Relaxed crystal structures

Rb2BaPt2(CN)8 (P4/mmm), relaxed in HSE06:
{"group": "P4/mmm", "cell": {"a": 7.806, "c": 7.241}, "sites": [["Rb", "2e", 0, 0.5, 0.5], ["Ba", "1a", 0, 0, 0], ["Pt", "2h", 0.5, 0.5, 0.2406], ["C", "8r", 0.3206, 0.3206, 0.2377], ["N", "8r", 0.2158, 0.2158, 0.2339]]}

RbI (Fm-3m), relaxed in HSE06:
{"group": "Fm-3m", "cell": {"a": 7.449}, "sites": [["Rb", "4a", 0, 0, 0], ["I", "4b", 0.5, 0.5, 0.5]]}

Rb2MgCl4 (I4/mmm), relaxed in HSE06:
{"group": "I4/mmm", "cell": {"a": 5.024, "c": 16.303}, "sites": [["Mg", "2a", 0, 0, 0], ["Rb", "4e", 0, 0, 0.3571], ["Cl", "4c", 0, 0.5, 0], ["Cl", "4e", 0, 0, 0.1538]]}

Rb2WSe4 (Pnma), relaxed in HSE06:
{"group": "Pnma", "cell": {"a": 10.301, "b": 7.387, "c": 13.088}, "sites": [["W", "4c", 0.2486, 0.25, 0.429], ["Se", "4c", 0.0284, 0.25, 0.3902], ["Se", "4c", 0.2816, 0.25, 0.604], ["Se", "8d", 0.3457, 0.9972, 0.3594], ["Rb", "4c", 0.6537, 0.25, 0.3905], ["Rb", "4c", 0.9557, 0.25, 0.66]]}

Rb3In4I7 (R3), relaxed in HSE06:
{"group": "R3", "cell": {"a": 13.511, "c": 12.492}, "sites": [["In", "3a", 0, 0, 0], ["In", "9b", 0.143, 0.4279, 0.0005], ["Rb", "9b", 0.8614, 0.5723, -0.0002], ["I", "3a", 0, 0, 0.4909], ["I", "9b", 0.1348, 0.425, 0.5017], ["I", "9b", 0.8441, 0.5615, 0.4999]]}

Rb3Tl4I7 (R3), relaxed in r2SCAN:
{"group": "R3", "cell": {"a": 13.467, "c": 12.476}, "sites": [["Tl", "3a", 0, 0, 0], ["Tl", "9b", 0.1437, 0.4278, 0.0026], ["Rb", "9b", 0.861, 0.5724, 0.0018], ["I", "3a", 0, 0, 0.4943], ["I", "9b", 0.1367, 0.4267, 0.504], ["I", "9b", 0.8465, 0.5635, 0.5021]]}

RbNa2Tl2In2I7 (I4/mmm), relaxed in r2SCAN:
{"group": "I4/mmm", "cell": {"a": 4.938, "c": 48.216}, "sites": [["Rb", "2a", 0, 0, 0], ["I", "4e", 0, 0, 0.0779], ["Na", "4e", 0, 0, 0.1436], ["I", "4e", 0, 0, 0.2094], ["Tl", "4e", 0, 0, 0.2853], ["I", "4e", 0, 0, 0.3559], ["In", "4e", 0, 0, 0.4254], ["I", "2b", 0, 0, 0.5]]}

RbNa2Tl4I7 (I4/mmm), relaxed in HSE06:
{"group": "I4/mmm", "cell": {"a": 4.99, "c": 48.671}, "sites": [["Rb", "2a", 0, 0, 0], ["I", "4e", 0, 0, 0.0782], ["Na", "4e", 0, 0, 0.144], ["I", "4e", 0, 0, 0.2094], ["Tl", "4e", 0, 0, 0.2858], ["I", "4e", 0, 0, 0.3554], ["Tl", "4e", 0, 0, 0.4252], ["I", "2b", 0, 0, 0.5]]}

RbK2Tl2In2I7 (I4/mmm), relaxed in r2SCAN:
{"group": "I4/mmm", "cell": {"a": 5.015, "c": 49.616}, "sites": [["Rb", "2a", 0, 0, 0], ["I", "4e", 0, 0, 0.0734], ["K", "4e", 0, 0, 0.1436], ["I", "4e", 0, 0, 0.2146], ["Tl", "4e", 0, 0, 0.2858], ["I", "4e", 0, 0, 0.3572], ["In", "4e", 0, 0, 0.4278], ["I", "2b", 0, 0, 0.5]]}

RbK2Tl2In2I7 (I4/mmm), relaxed in HSE06:
{"group": "I4/mmm", "cell": {"a": 5.051, "c": 49.966}, "sites": [["Rb", "2a", 0, 0, 0], ["I", "4e", 0, 0, 0.0734], ["K", "4e", 0, 0, 0.1435], ["I", "4e", 0, 0, 0.2145], ["Tl", "4e", 0, 0, 0.2858], ["I", "4e", 0, 0, 0.3572], ["In", "4e", 0, 0, 0.4277], ["I", "2b", 0, 0, 0.5]]}

RbK2Tl2In2I7 (R-3m), relaxed in HSE06:
{"group": "R-3m", "cell": {"a": 5.057, "c": 86.732}, "sites": [["Rb", "3a", 0, 0, 0], ["K", "6c", 0, 0, 0.1429], ["In", "6c", 0, 0, 0.2842], ["Tl", "6c", 0, 0, 0.4289], ["I", "6c", 0, 0, 0.0721], ["I", "6c", 0, 0, 0.2141], ["I", "6c", 0, 0, 0.3592], ["I", "3b", 0, 0, 0.5]]}
